Relaxed structures: P-3m1 PtSe2(0001) on P41212 SiO2(101)

7 cells of PtSe2(0001) on 2 of SiO2(101), with [1-540] along [1-1-1]; the film is strained by +0.4% and −1.1% in the plane and +0.6% along its normal. The learned potential PET-MAD placed the film on the substrate, for up to three pairs of terminations. DFT then relaxed up to 6 Å on each side of the interface, with the rest of the substrate held and the rest of the film rigid, and the same atoms of each slab alone.

The strained slab of P-3m1 PtSe2(0001) alone (21 Pt and 42 Se atoms), relaxed in r2SCAN+rVV10:
63
Lattice="4.9536 8.4577 0 -4.9536 8.4577 0 0 0 26.88" pbc="T T F"
Se -1.667 3.693 6.812
Se 1.871 4.901 6.812
Se -0.961 7.318 6.813
Se 2.578 8.526 6.812
Se -3.791 9.734 6.811
Se -0.253 10.942 6.812
Se 0.456 14.567 6.813
Pt 0.449 3.295 8.128
Pt -2.382 5.711 8.128
Pt 1.156 6.92 8.128
Pt 4.694 8.128 8.127
Pt -1.676 9.336 8.127
Pt 1.864 10.545 8.127
Pt -0.966 12.96 8.127
Se -0.976 1.689 9.422
Se -0.268 5.313 9.422
Se 3.27 6.521 9.422
Se -3.099 7.729 9.422
Se 0.439 8.938 9.421
Se -2.391 11.354 9.422
Se 1.147 12.562 9.423
Se -1.713 3.723 12.13
Se 1.825 4.932 12.13
Se -1.006 7.348 12.13
Se 2.533 8.556 12.13
Se -3.836 9.765 12.13
Se -0.298 10.973 12.13
Se 0.41 14.598 12.13
Pt 0.402 3.326 13.442
Pt -2.429 5.743 13.442
Pt 1.11 6.951 13.442
Pt 4.648 8.159 13.442
Pt -1.721 9.367 13.442
Pt 1.817 10.575 13.442
Pt -1.013 12.992 13.442
Se -0.311 5.344 14.752
Se 3.227 6.552 14.752
Se -3.142 7.761 14.752
Se 0.396 8.969 14.752
Se 3.935 10.177 14.752
Se -2.434 11.385 14.752
Se 1.104 12.594 14.752
Se -1.747 3.743 17.462
Se 1.791 4.951 17.462
Se -1.04 7.367 17.462
Se 2.499 8.576 17.462
Se -3.87 9.784 17.462
Se -0.332 10.992 17.462
Se 0.376 14.617 17.462
Pt 0.368 3.346 18.757
Pt -2.462 5.762 18.757
Pt 1.076 6.971 18.757
Pt 4.614 8.179 18.757
Pt -1.755 9.387 18.757
Pt 1.784 10.595 18.757
Pt -1.047 13.012 18.757
Se -0.347 5.364 20.069
Se 3.192 6.573 20.069
Se -3.177 7.781 20.069
Se 0.361 8.989 20.069
Se 3.9 10.197 20.069
Se -2.47 11.406 20.069
Se 1.069 12.614 20.069
